Relaxed structures from a DFT study of the reaction SiH2CH3* → SiH2* + CH3* (decomposition of an adsorbed fragment; the group's CH3 moves to a surface Ge atom that is two bonds from its site, and its Si atom bonds to a surface Ge atom that is two bonds from its site) at the two atoms of one dimer (Ge-SiH2CH3 and Ge-H) on otherwise clean Si(001)-2×1, with its top layer of Ge

They can include metastable forms and reference structures, such as a clean host or a free molecule. Learned potentials proposed many of the starting structures, and made any amorphous part.

A slab (CGe16H38Si97), relaxed in r2SCAN+rVV10 with the first 64 atoms held:
152
Lattice="15.3748 0 0 0 15.3748 0 0 0 25" pbc="T T F"
H 1.922 0.789 6
H 5.766 0.789 6
H 9.609 0.789 6
H 13.453 0.789 6
H 1.922 3.055 6
H 5.766 3.055 6
H 9.609 3.055 6
H 13.453 3.055 6
H 1.922 4.633 6
H 5.766 4.633 6
H 9.609 4.633 6
H 13.453 4.633 6
H 1.922 6.899 6
H 5.766 6.899 6
H 9.609 6.899 6
H 13.453 6.899 6
H 1.922 8.476 6
H 5.766 8.476 6
H 9.609 8.476 6
H 13.453 8.476 6
H 1.922 10.742 6
H 5.766 10.742 6
H 9.609 10.742 6
H 13.453 10.742 6
H 1.922 12.32 6
H 5.766 12.32 6
H 9.609 12.32 6
H 13.453 12.32 6
H 1.922 14.586 6
H 5.766 14.586 6
H 9.609 14.586 6
H 13.453 14.586 6
Si 1.922 1.922 6.968
Si 5.766 1.922 6.968
Si 9.609 1.922 6.968
Si 13.453 1.922 6.968
Si 1.922 5.766 6.968
Si 5.766 5.766 6.968
Si 9.609 5.766 6.968
Si 13.453 5.766 6.968
Si 1.922 9.609 6.968
Si 5.766 9.609 6.968
Si 9.609 9.609 6.968
Si 13.453 9.609 6.968
Si 1.922 13.453 6.968
Si 5.766 13.453 6.968
Si 9.609 13.453 6.968
Si 13.453 13.453 6.968
Si 0 1.922 8.327
Si 3.844 1.922 8.327
Si 7.687 1.922 8.327
Si 11.531 1.922 8.327
Si 0 5.766 8.327
Si 3.844 5.766 8.327
Si 7.687 5.766 8.327
Si 11.531 5.766 8.327
Si 0 9.609 8.327
Si 3.844 9.609 8.327
Si 7.687 9.609 8.327
Si 11.531 9.609 8.327
Si 0 13.453 8.327
Si 3.844 13.453 8.327
Si 7.687 13.453 8.327
Si 11.531 13.453 8.327
Si 3.894 0 9.682
Si 7.677 0 9.685
Si 11.583 0 9.685
Si 15.359 0 9.687
Si 3.862 3.845 9.685
Si 7.639 3.843 9.685
Si 11.545 3.841 9.68
Si 15.328 3.843 9.683
Si 3.896 7.687 9.686
Si 7.666 7.687 9.68
Si 11.574 7.687 9.682
Si 15.361 7.688 9.687
Si 3.863 11.53 9.686
Si 7.639 11.532 9.685
Si 11.545 11.533 9.681
Si 15.328 11.532 9.683
Si 1.944 0.001 10.963
Si 9.636 -0.001 10.968
Si 1.902 3.846 10.963
Si 9.592 3.84 10.962
Si 1.946 7.688 10.966
Si 9.622 7.687 10.956
Si 1.902 11.532 10.963
Si 9.591 11.528 10.963
Si 5.788 0.002 11.115
Si 13.474 0.001 11.125
Si 13.429 3.838 11.112
Si 5.745 3.85 11.124
Si 5.787 7.688 11.125
Si 13.468 7.688 11.115
Si 5.746 11.525 11.125
Si 13.429 11.538 11.112
Si 1.92 1.924 12.298
Si 9.607 1.922 12.305
Si 1.924 5.766 12.304
Si 9.573 5.762 12.278
Si 1.922 9.612 12.302
Si 9.57 9.608 12.284
Si 9.61 13.448 12.301
Si 1.92 13.453 12.3
Si 5.762 1.922 12.51
Si 13.449 1.925 12.52
Si 5.783 5.767 12.528
Si 13.462 5.761 12.503
Si 5.782 9.607 12.528
Si 13.461 9.615 12.503
Si 5.762 13.456 12.508
Si 13.449 13.452 12.521
Si 11.442 5.796 13.739
Si 11.441 9.582 13.742
Si 3.768 1.796 13.79
Si 11.454 1.788 13.805
Si 0.073 2.05 13.791
Si 7.752 2.051 13.794
Si 0.072 5.631 13.793
Si 7.79 5.696 13.794
Si 3.777 5.899 13.794
Si 3.777 9.48 13.791
Si 0.072 9.741 13.792
Si 7.785 9.68 13.802
Si 0.072 13.321 13.795
Si 7.754 13.336 13.783
Si 3.771 13.584 13.791
Si 11.454 13.592 13.804
Ge 8.617 0.006 14.602
Ge 2.912 3.85 14.603
Ge 10.523 3.799 14.631
Ge 0.929 7.686 14.595
Ge 2.916 11.53 14.601
Ge 10.525 11.581 14.63
Ge 0.934 15.373 14.602
Ge 8.272 7.687 15.042
Ge 10.768 7.688 15.034
Ge 3.317 0.003 15.405
Ge 10.999 0.002 15.415
Ge 0.527 3.841 15.407
Ge 8.147 3.862 15.393
Ge 3.306 7.69 15.404
Ge 0.531 11.53 15.409
Ge 8.148 11.529 15.378
H 11.397 7.686 16.437
H 6.048 7.55 17.284
Si 7.536 7.575 17.305
H 8.007 6.275 17.853
H 7.785 9.945 17.99
H 9.257 9.034 18.335
C 8.166 8.99 18.353
H 7.847 8.86 19.39

A slab (CGe16H38Si97), relaxed in r2SCAN+rVV10 with the first 64 atoms held:
152
Lattice="15.3748 0 0 0 15.3748 0 0 0 25" pbc="T T F"
H 1.922 0.789 6
H 5.766 0.789 6
H 9.609 0.789 6
H 13.453 0.789 6
H 1.922 3.055 6
H 5.766 3.055 6
H 9.609 3.055 6
H 13.453 3.055 6
H 1.922 4.633 6
H 5.766 4.633 6
H 9.609 4.633 6
H 13.453 4.633 6
H 1.922 6.899 6
H 5.766 6.899 6
H 9.609 6.899 6
H 13.453 6.899 6
H 1.922 8.476 6
H 5.766 8.476 6
H 9.609 8.476 6
H 13.453 8.476 6
H 1.922 10.742 6
H 5.766 10.742 6
H 9.609 10.742 6
H 13.453 10.742 6
H 1.922 12.32 6
H 5.766 12.32 6
H 9.609 12.32 6
H 13.453 12.32 6
H 1.922 14.586 6
H 5.766 14.586 6
H 9.609 14.586 6
H 13.453 14.586 6
Si 1.922 1.922 6.968
Si 5.766 1.922 6.968
Si 9.609 1.922 6.968
Si 13.453 1.922 6.968
Si 1.922 5.766 6.968
Si 5.766 5.766 6.968
Si 9.609 5.766 6.968
Si 13.453 5.766 6.968
Si 1.922 9.609 6.968
Si 5.766 9.609 6.968
Si 9.609 9.609 6.968
Si 13.453 9.609 6.968
Si 1.922 13.453 6.968
Si 5.766 13.453 6.968
Si 9.609 13.453 6.968
Si 13.453 13.453 6.968
Si 0 1.922 8.327
Si 3.844 1.922 8.327
Si 7.687 1.922 8.327
Si 11.531 1.922 8.327
Si 0 5.766 8.327
Si 3.844 5.766 8.327
Si 7.687 5.766 8.327
Si 11.531 5.766 8.327
Si 0 9.609 8.327
Si 3.844 9.609 8.327
Si 7.687 9.609 8.327
Si 11.531 9.609 8.327
Si 0 13.453 8.327
Si 3.844 13.453 8.327
Si 7.687 13.453 8.327
Si 11.531 13.453 8.327
Si 3.859 0 9.686
Si 7.638 0 9.687
Si 11.542 -0.001 9.687
Si 15.323 0 9.685
Si 3.891 3.843 9.683
Si 7.674 3.841 9.68
Si 11.581 3.842 9.685
Si 15.357 3.844 9.686
Si 3.856 7.687 9.684
Si 7.644 7.687 9.681
Si 11.554 7.687 9.679
Si 15.322 7.687 9.687
Si 3.891 11.532 9.682
Si 7.675 11.534 9.679
Si 11.584 11.533 9.683
Si 15.358 11.53 9.686
Si 1.899 0 10.964
Si 9.583 0 10.973
Si 1.943 3.844 10.964
Si 9.628 3.841 10.961
Si 1.898 7.687 10.966
Si 9.597 7.685 10.954
Si 1.944 11.53 10.964
Si 9.631 11.536 10.957
Si 5.744 0 11.124
Si 13.428 0 11.121
Si 5.79 3.837 11.112
Si 13.474 3.849 11.126
Si 5.747 7.686 11.111
Si 13.43 7.687 11.128
Si 5.789 11.539 11.109
Si 13.476 11.526 11.125
Si 1.923 1.922 12.301
Si 9.615 1.925 12.307
Si 1.921 5.764 12.303
Si 9.649 5.761 12.278
Si 1.923 9.61 12.304
Si 9.657 9.614 12.267
Si 9.616 13.448 12.309
Si 1.924 13.452 12.3
Si 5.769 1.924 12.521
Si 13.455 1.922 12.516
Si 5.755 5.761 12.501
Si 13.436 5.765 12.53
Si 5.755 9.614 12.496
Si 13.44 9.61 12.529
Si 5.769 13.451 12.519
Si 13.456 13.451 12.516
Si 7.777 5.802 13.733
Si 7.783 9.568 13.711
Si 0.075 1.791 13.794
Si 7.765 1.788 13.803
Si 3.772 2.054 13.794
Si 11.464 2.051 13.801
Si 3.771 5.636 13.794
Si 11.429 5.684 13.801
Si 0.068 5.893 13.791
Si 0.07 9.477 13.794
Si 3.774 9.741 13.795
Si 11.432 9.693 13.796
Si 3.772 13.326 13.793
Si 11.466 13.325 13.802
Si 0.077 13.577 13.794
Si 7.763 13.585 13.805
Ge 2.911 0.002 14.602
Ge 10.604 0 14.606
Ge 0.933 3.845 14.604
Ge 8.686 3.804 14.63
Ge 2.916 7.689 14.606
Ge 0.936 11.525 14.606
Ge 8.682 11.565 14.622
Ge 10.911 7.692 14.993
Ge 8.412 7.69 15.052
Ge 8.22 -0.001 15.41
Ge 3.318 3.845 15.409
Ge 11.061 3.861 15.404
Ge 0.531 7.684 15.406
Ge 3.323 11.534 15.408
Ge 11.058 11.512 15.401
Ge 0.529 15.372 15.406
H 11.413 7.695 16.448
H 5.88 7.491 16.93
Si 7.31 7.852 17.149
H 6.942 10.297 17.133
C 7.454 9.599 17.801
H 8.5 9.903 17.879
H 7.903 6.865 18.089
H 6.997 9.688 18.788

A slab (CGe16H40Si97), relaxed in r2SCAN+rVV10 with the first 64 atoms held:
154
Lattice="15.3748 0 0 0 15.3748 0 0 0 25" pbc="T T F"
H 1.922 0.789 6
H 5.766 0.789 6
H 9.609 0.789 6
H 13.453 0.789 6
H 1.922 3.055 6
H 5.766 3.055 6
H 9.609 3.055 6
H 13.453 3.055 6
H 1.922 4.633 6
H 5.766 4.633 6
H 9.609 4.633 6
H 13.453 4.633 6
H 1.922 6.899 6
H 5.766 6.899 6
H 9.609 6.899 6
H 13.453 6.899 6
H 1.922 8.476 6
H 5.766 8.476 6
H 9.609 8.476 6
H 13.453 8.476 6
H 1.922 10.742 6
H 5.766 10.742 6
H 9.609 10.742 6
H 13.453 10.742 6
H 1.922 12.32 6
H 5.766 12.32 6
H 9.609 12.32 6
H 13.453 12.32 6
H 1.922 14.586 6
H 5.766 14.586 6
H 9.609 14.586 6
H 13.453 14.586 6
Si 1.922 1.922 6.968
Si 5.766 1.922 6.968
Si 9.609 1.922 6.968
Si 13.453 1.922 6.968
Si 1.922 5.766 6.968
Si 5.766 5.766 6.968
Si 9.609 5.766 6.968
Si 13.453 5.766 6.968
Si 1.922 9.609 6.968
Si 5.766 9.609 6.968
Si 9.609 9.609 6.968
Si 13.453 9.609 6.968
Si 1.922 13.453 6.968
Si 5.766 13.453 6.968
Si 9.609 13.453 6.968
Si 13.453 13.453 6.968
Si 0 1.922 8.327
Si 3.844 1.922 8.327
Si 7.687 1.922 8.327
Si 11.531 1.922 8.327
Si 0 5.766 8.327
Si 3.844 5.766 8.327
Si 7.687 5.766 8.327
Si 11.531 5.766 8.327
Si 0 9.609 8.327
Si 3.844 9.609 8.327
Si 7.687 9.609 8.327
Si 11.531 9.609 8.327
Si 0 13.453 8.327
Si 3.844 13.453 8.327
Si 7.687 13.453 8.327
Si 11.531 13.453 8.327
Si 15.323 -0.001 9.684
Si 3.893 3.846 9.691
Si 7.664 3.845 9.687
Si 15.346 3.845 9.692
Si 11.552 3.85 9.701
Si 3.86 7.681 9.678
Si 7.651 7.683 9.679
Si 11.57 7.674 9.663
Si 15.336 7.685 9.681
Si 3.888 11.539 9.675
Si 7.671 11.536 9.673
Si 11.594 11.544 9.667
Si 15.363 11.533 9.687
Si 3.868 15.372 9.696
Si 7.641 15.372 9.695
Si 11.526 15.368 9.695
Si 9.623 7.648 10.925
Si 9.644 11.566 10.922
Si 1.899 0.001 10.964
Si 1.936 3.845 10.965
Si 9.597 3.865 11
Si 1.908 7.689 10.965
Si 1.947 11.533 10.966
Si 9.575 15.358 11.005
Si 5.789 3.844 11.136
Si 13.452 3.851 11.132
Si 5.747 7.671 11.102
Si 13.444 7.681 11.109
Si 13.475 11.535 11.118
Si 5.779 11.552 11.099
Si 5.755 15.367 11.147
Si 13.421 15.372 11.114
Si 9.715 9.608 12.135
Si 1.916 1.922 12.301
Si 9.558 1.924 12.303
Si 1.913 5.767 12.302
Si 9.567 5.794 12.344
Si 1.948 9.611 12.303
Si 9.536 13.423 12.348
Si 1.912 13.455 12.302
Si 5.761 9.611 12.441
Si 5.777 1.92 12.538
Si 13.449 1.915 12.515
Si 5.768 5.775 12.538
Si 13.435 5.775 12.533
Si 13.487 9.606 12.497
Si 13.445 13.455 12.521
Si 5.779 13.439 12.555
Si 7.862 9.612 13.472
Si 11.458 9.606 13.699
Si 0.068 1.793 13.797
Si 7.774 1.852 13.823
Si 3.766 2.05 13.792
Si 11.43 1.961 13.764
Si 3.763 5.637 13.791
Si 11.41 5.777 13.791
Si 0.066 5.904 13.798
Si 0.095 9.48 13.786
Si 3.806 9.74 13.792
Si 3.762 13.323 13.792
Si 11.426 13.401 13.783
Si 0.066 13.584 13.801
Si 7.745 5.817 13.868
Si 7.749 13.466 13.912
Ge 2.905 -0.001 14.606
Ge 0.924 3.849 14.603
Ge 2.926 7.695 14.602
Ge 0.941 11.533 14.603
Ge 10.459 15.37 14.67
Ge 10.832 7.736 15.019
Ge 8.337 7.872 15.043
Ge 8.302 11.365 15.032
Ge 10.797 11.463 15.024
Ge 8.292 3.828 15.086
Ge 10.791 3.858 15.06
Ge 0.522 0.003 15.411
Ge 8.1 -0.001 15.415
Ge 3.305 3.843 15.403
Ge 0.542 7.696 15.408
Ge 3.325 11.53 15.405
H 11.411 7.79 16.442
H 11.398 11.447 16.437
H 11.398 3.823 16.472
H 6.033 9.594 16.467
Si 7.523 9.613 16.55
H 6.525 3.781 16.911
C 7.615 3.814 16.931
H 7.94 4.715 17.449
H 7.99 2.935 17.454
H 7.906 9.612 17.991

A slab (CGe16H38Si97), relaxed in r2SCAN+rVV10 with the first 64 atoms held:
152
Lattice="15.3748 0 0 0 15.3748 0 0 0 25" pbc="T T F"
H 1.922 0.789 6
H 5.766 0.789 6
H 9.609 0.789 6
H 13.453 0.789 6
H 1.922 3.055 6
H 5.766 3.055 6
H 9.609 3.055 6
H 13.453 3.055 6
H 1.922 4.633 6
H 5.766 4.633 6
H 9.609 4.633 6
H 13.453 4.633 6
H 1.922 6.899 6
H 5.766 6.899 6
H 9.609 6.899 6
H 13.453 6.899 6
H 1.922 8.476 6
H 5.766 8.476 6
H 9.609 8.476 6
H 13.453 8.476 6
H 1.922 10.742 6
H 5.766 10.742 6
H 9.609 10.742 6
H 13.453 10.742 6
H 1.922 12.32 6
H 5.766 12.32 6
H 9.609 12.32 6
H 13.453 12.32 6
H 1.922 14.586 6
H 5.766 14.586 6
H 9.609 14.586 6
H 13.453 14.586 6
Si 1.922 1.922 6.968
Si 5.766 1.922 6.968
Si 9.609 1.922 6.968
Si 13.453 1.922 6.968
Si 1.922 5.766 6.968
Si 5.766 5.766 6.968
Si 9.609 5.766 6.968
Si 13.453 5.766 6.968
Si 1.922 9.609 6.968
Si 5.766 9.609 6.968
Si 9.609 9.609 6.968
Si 13.453 9.609 6.968
Si 1.922 13.453 6.968
Si 5.766 13.453 6.968
Si 9.609 13.453 6.968
Si 13.453 13.453 6.968
Si 0 1.922 8.327
Si 3.844 1.922 8.327
Si 7.687 1.922 8.327
Si 11.531 1.922 8.327
Si 0 5.766 8.327
Si 3.844 5.766 8.327
Si 7.687 5.766 8.327
Si 11.531 5.766 8.327
Si 0 9.609 8.327
Si 3.844 9.609 8.327
Si 7.687 9.609 8.327
Si 11.531 9.609 8.327
Si 0 13.453 8.327
Si 3.844 13.453 8.327
Si 7.687 13.453 8.327
Si 11.531 13.453 8.327
Si 15.324 -0.001 9.683
Si 3.894 3.846 9.691
Si 7.667 3.844 9.689
Si 11.551 3.85 9.703
Si 15.347 3.845 9.691
Si 3.858 7.681 9.675
Si 7.65 7.684 9.678
Si 11.569 7.674 9.664
Si 15.338 7.685 9.679
Si 3.889 11.539 9.675
Si 7.673 11.537 9.675
Si 11.593 11.545 9.668
Si 15.365 11.533 9.685
Si 3.867 15.372 9.693
Si 7.642 15.372 9.695
Si 11.523 15.368 9.698
Si 9.622 7.646 10.929
Si 9.645 11.571 10.929
Si 1.899 0.001 10.963
Si 1.937 3.844 10.964
Si 9.599 3.859 11.008
Si 1.908 7.689 10.964
Si 1.948 11.533 10.965
Si 9.574 15.358 11.014
Si 13.423 -0.001 11.112
Si 5.789 3.844 11.136
Si 13.454 3.85 11.129
Si 5.742 7.671 11.096
Si 13.445 7.681 11.106
Si 13.477 11.536 11.114
Si 5.779 11.553 11.099
Si 5.752 15.368 11.143
Si 9.71 9.611 12.137
Si 1.915 1.922 12.301
Si 9.553 1.924 12.321
Si 1.912 5.767 12.301
Si 1.948 9.61 12.302
Si 1.914 13.456 12.301
Si 9.563 5.786 12.351
Si 5.755 9.609 12.436
Si 9.531 13.421 12.365
Si 5.772 1.918 12.535
Si 13.454 1.917 12.513
Si 5.764 5.779 12.534
Si 13.44 5.775 12.528
Si 13.492 9.607 12.491
Si 13.456 13.456 12.515
Si 5.777 13.442 12.553
Si 7.852 9.606 13.47
Si 11.469 9.605 13.694
Si 0.07 1.791 13.797
Si 7.76 1.839 13.827
Si 11.445 1.967 13.771
Si 3.765 2.051 13.791
Si 3.761 5.637 13.789
Si 11.422 5.779 13.788
Si 0.067 5.904 13.797
Si 0.097 9.479 13.786
Si 3.805 9.74 13.792
Si 3.762 13.324 13.791
Si 11.447 13.408 13.785
Si 0.071 13.585 13.801
Si 7.736 5.824 13.868
Si 7.737 13.481 13.918
Ge 2.907 0.001 14.607
Ge 0.923 3.848 14.604
Ge 2.925 7.695 14.602
Ge 0.942 11.532 14.602
Ge 10.48 -0.001 14.671
Ge 10.769 3.861 15.045
Ge 10.836 7.738 15.014
Ge 8.341 7.873 15.044
Ge 8.266 11.368 15.03
Ge 10.772 11.47 14.99
Ge 8.253 3.826 15.082
Ge 0.524 0.002 15.413
Ge 8.111 0.001 15.426
Ge 3.305 3.845 15.401
Ge 0.54 7.695 15.409
Ge 3.326 11.531 15.403
H 11.413 7.789 16.437
H 6.038 9.579 16.495
Si 7.529 9.607 16.558
H 6.487 3.813 16.904
C 7.577 3.822 16.926
H 7.934 2.934 17.447
H 7.922 4.715 17.446
H 7.935 9.613 17.992

A slab (CGe16H38Si97), relaxed in r2SCAN+rVV10 with the first 64 atoms held:
152
Lattice="15.3748 0 0 0 15.3748 0 0 0 25" pbc="T T F"
H 1.922 0.789 6
H 5.766 0.789 6
H 9.609 0.789 6
H 13.453 0.789 6
H 1.922 3.055 6
H 5.766 3.055 6
H 9.609 3.055 6
H 13.453 3.055 6
H 1.922 4.633 6
H 5.766 4.633 6
H 9.609 4.633 6
H 13.453 4.633 6
H 1.922 6.899 6
H 5.766 6.899 6
H 9.609 6.899 6
H 13.453 6.899 6
H 1.922 8.476 6
H 5.766 8.476 6
H 9.609 8.476 6
H 13.453 8.476 6
H 1.922 10.742 6
H 5.766 10.742 6
H 9.609 10.742 6
H 13.453 10.742 6
H 1.922 12.32 6
H 5.766 12.32 6
H 9.609 12.32 6
H 13.453 12.32 6
H 1.922 14.586 6
H 5.766 14.586 6
H 9.609 14.586 6
H 13.453 14.586 6
Si 1.922 1.922 6.968
Si 5.766 1.922 6.968
Si 9.609 1.922 6.968
Si 13.453 1.922 6.968
Si 1.922 5.766 6.968
Si 5.766 5.766 6.968
Si 9.609 5.766 6.968
Si 13.453 5.766 6.968
Si 1.922 9.609 6.968
Si 5.766 9.609 6.968
Si 9.609 9.609 6.968
Si 13.453 9.609 6.968
Si 1.922 13.453 6.968
Si 5.766 13.453 6.968
Si 9.609 13.453 6.968
Si 13.453 13.453 6.968
Si 0 1.922 8.327
Si 3.844 1.922 8.327
Si 7.687 1.922 8.327
Si 11.531 1.922 8.327
Si 0 5.766 8.327
Si 3.844 5.766 8.327
Si 7.687 5.766 8.327
Si 11.531 5.766 8.327
Si 0 9.609 8.327
Si 3.844 9.609 8.327
Si 7.687 9.609 8.327
Si 11.531 9.609 8.327
Si 0 13.453 8.327
Si 3.844 13.453 8.327
Si 7.687 13.453 8.327
Si 11.531 13.453 8.327
Si 3.865 0.003 9.696
Si 7.64 0.002 9.695
Si 11.527 0.005 9.697
Si 15.321 0 9.685
Si 3.889 3.836 9.676
Si 7.671 3.839 9.673
Si 11.597 3.83 9.666
Si 15.366 3.842 9.684
Si 3.857 7.694 9.678
Si 7.645 7.691 9.676
Si 11.569 7.702 9.664
Si 15.332 7.691 9.683
Si 3.892 11.528 9.691
Si 7.67 11.531 9.689
Si 11.558 11.525 9.702
Si 15.346 11.53 9.691
Si 9.645 3.809 10.918
Si 9.615 7.725 10.921
Si 1.897 0 10.965
Si 9.573 0.021 11.007
Si 1.948 3.842 10.966
Si 1.905 7.688 10.966
Si 1.935 11.531 10.964
Si 9.604 11.518 11.003
Si 5.753 0.009 11.146
Si 5.78 3.821 11.1
Si 13.48 3.841 11.113
Si 5.744 7.698 11.101
Si 13.441 7.701 11.115
Si 5.792 11.528 11.133
Si 13.458 11.524 11.137
Si 13.421 15.371 11.12
Si 9.718 5.766 12.132
Si 1.914 1.921 12.303
Si 9.542 1.956 12.345
Si 1.948 5.765 12.302
Si 1.909 9.61 12.303
Si 9.592 9.587 12.345
Si 1.915 13.453 12.302
Si 9.597 13.456 12.324
Si 5.761 5.761 12.445
Si 13.451 1.921 12.512
Si 13.487 5.769 12.491
Si 5.756 9.598 12.534
Si 13.418 9.605 12.545
Si 5.764 13.45 12.531
Si 13.439 13.455 12.526
Si 5.782 1.934 12.558
Si 7.865 5.751 13.471
Si 11.463 5.765 13.694
Si 0.067 1.787 13.801
Si 11.436 1.974 13.77
Si 3.764 2.053 13.793
Si 3.805 5.635 13.794
Si 0.094 5.89 13.784
Si 0.058 9.471 13.798
Si 3.755 9.74 13.795
Si 11.403 9.682 13.827
Si 3.761 13.324 13.797
Si 11.447 13.321 13.821
Si 0.066 13.575 13.794
Si 7.755 13.575 13.823
Si 7.757 1.901 13.907
Si 7.728 9.501 13.871
Ge 2.905 0.003 14.606
Ge 0.942 3.837 14.601
Ge 2.92 7.679 14.602
Ge 0.923 11.521 14.607
Ge 10.53 15.342 14.642
Ge 8.662 11.546 14.674
Ge 10.826 3.907 15.045
Ge 8.328 4.001 15.028
Ge 8.386 7.473 15.046
Ge 10.876 7.664 14.995
Ge 8.165 0.015 15.432
Ge 3.324 3.845 15.406
Ge 0.536 7.676 15.406
Ge 3.307 11.531 15.412
Ge 11.043 11.51 15.421
Ge 0.522 15.367 15.409
H 11.424 7.593 16.431
H 6.064 5.778 16.508
Si 7.555 5.745 16.561
H 12.679 3.923 16.792
C 11.591 3.931 16.856
H 11.254 3.055 17.409
H 11.269 4.833 17.375
H 7.97 5.752 17.994

A slab (CGe16H38Si97), relaxed in r2SCAN+rVV10 with the first 64 atoms held:
152
Lattice="15.3748 0 0 0 15.3748 0 0 0 25" pbc="T T F"
H 1.922 0.789 6
H 5.766 0.789 6
H 9.609 0.789 6
H 13.453 0.789 6
H 1.922 3.055 6
H 5.766 3.055 6
H 9.609 3.055 6
H 13.453 3.055 6
H 1.922 4.633 6
H 5.766 4.633 6
H 9.609 4.633 6
H 13.453 4.633 6
H 1.922 6.899 6
H 5.766 6.899 6
H 9.609 6.899 6
H 13.453 6.899 6
H 1.922 8.476 6
H 5.766 8.476 6
H 9.609 8.476 6
H 13.453 8.476 6
H 1.922 10.742 6
H 5.766 10.742 6
H 9.609 10.742 6
H 13.453 10.742 6
H 1.922 12.32 6
H 5.766 12.32 6
H 9.609 12.32 6
H 13.453 12.32 6
H 1.922 14.586 6
H 5.766 14.586 6
H 9.609 14.586 6
H 13.453 14.586 6
Si 1.922 1.922 6.968
Si 5.766 1.922 6.968
Si 9.609 1.922 6.968
Si 13.453 1.922 6.968
Si 1.922 5.766 6.968
Si 5.766 5.766 6.968
Si 9.609 5.766 6.968
Si 13.453 5.766 6.968
Si 1.922 9.609 6.968
Si 5.766 9.609 6.968
Si 9.609 9.609 6.968
Si 13.453 9.609 6.968
Si 1.922 13.453 6.968
Si 5.766 13.453 6.968
Si 9.609 13.453 6.968
Si 13.453 13.453 6.968
Si 0 1.922 8.327
Si 3.844 1.922 8.327
Si 7.687 1.922 8.327
Si 11.531 1.922 8.327
Si 0 5.766 8.327
Si 3.844 5.766 8.327
Si 7.687 5.766 8.327
Si 11.531 5.766 8.327
Si 0 9.609 8.327
Si 3.844 9.609 8.327
Si 7.687 9.609 8.327
Si 11.531 9.609 8.327
Si 0 13.453 8.327
Si 3.844 13.453 8.327
Si 7.687 13.453 8.327
Si 11.531 13.453 8.327
Si 3.865 0.003 9.696
Si 7.639 0.002 9.695
Si 11.526 0.005 9.697
Si 15.321 0 9.685
Si 3.89 3.836 9.675
Si 7.671 3.839 9.673
Si 11.596 3.83 9.666
Si 15.366 3.842 9.684
Si 3.857 7.694 9.678
Si 7.646 7.691 9.676
Si 11.569 7.702 9.664
Si 15.332 7.691 9.683
Si 3.892 11.528 9.691
Si 7.67 11.531 9.689
Si 11.558 11.525 9.703
Si 15.346 11.53 9.691
Si 9.645 3.81 10.918
Si 9.616 7.724 10.921
Si 1.897 -0.001 10.965
Si 9.572 0.02 11.007
Si 1.949 3.841 10.966
Si 1.905 7.689 10.966
Si 1.935 11.531 10.964
Si 9.604 11.519 11.004
Si 5.753 0.009 11.146
Si 5.781 3.822 11.1
Si 13.48 3.84 11.113
Si 5.744 7.699 11.101
Si 13.441 7.701 11.115
Si 5.792 11.529 11.132
Si 13.458 11.524 11.137
Si 13.421 15.37 11.12
Si 9.718 5.766 12.135
Si 1.914 1.92 12.305
Si 9.541 1.955 12.345
Si 1.95 5.765 12.3
Si 1.908 9.611 12.304
Si 9.592 9.587 12.344
Si 1.915 13.452 12.302
Si 9.597 13.457 12.327
Si 5.761 5.762 12.445
Si 13.451 1.92 12.512
Si 13.487 5.768 12.49
Si 5.757 9.599 12.534
Si 13.419 9.604 12.544
Si 5.764 13.45 12.532
Si 13.438 13.454 12.527
Si 5.782 1.935 12.557
Si 7.864 5.753 13.472
Si 11.464 5.762 13.697
Si 0.066 1.785 13.802
Si 11.435 1.97 13.767
Si 3.765 2.057 13.795
Si 3.805 5.638 13.793
Si 0.096 5.888 13.779
Si 0.057 9.469 13.799
Si 3.756 9.745 13.795
Si 11.403 9.682 13.826
Si 3.762 13.327 13.796
Si 11.447 13.319 13.824
Si 0.066 13.571 13.793
Si 7.754 13.578 13.826
Si 7.756 1.901 13.908
Si 7.73 9.503 13.87
Ge 2.909 0.006 14.606
Ge 0.94 3.836 14.601
Ge 2.922 7.683 14.601
Ge 0.922 11.519 14.607
Ge 10.53 15.34 14.647
Ge 8.661 11.549 14.676
Ge 10.826 3.901 15.043
Ge 8.329 4.001 15.027
Ge 8.387 7.475 15.046
Ge 10.876 7.665 14.994
Ge 8.163 0.017 15.434
Ge 3.322 3.848 15.407
Ge 0.538 7.672 15.405
Ge 3.307 11.535 15.414
Ge 11.043 11.508 15.421
Ge 0.526 15.363 15.408
H 11.421 7.602 16.431
H 6.08 5.772 16.54
Si 7.572 5.745 16.569
H 12.659 3.839 16.816
C 11.572 3.911 16.862
H 11.177 3.065 17.422
H 11.295 4.838 17.364
H 8.014 5.753 17.993
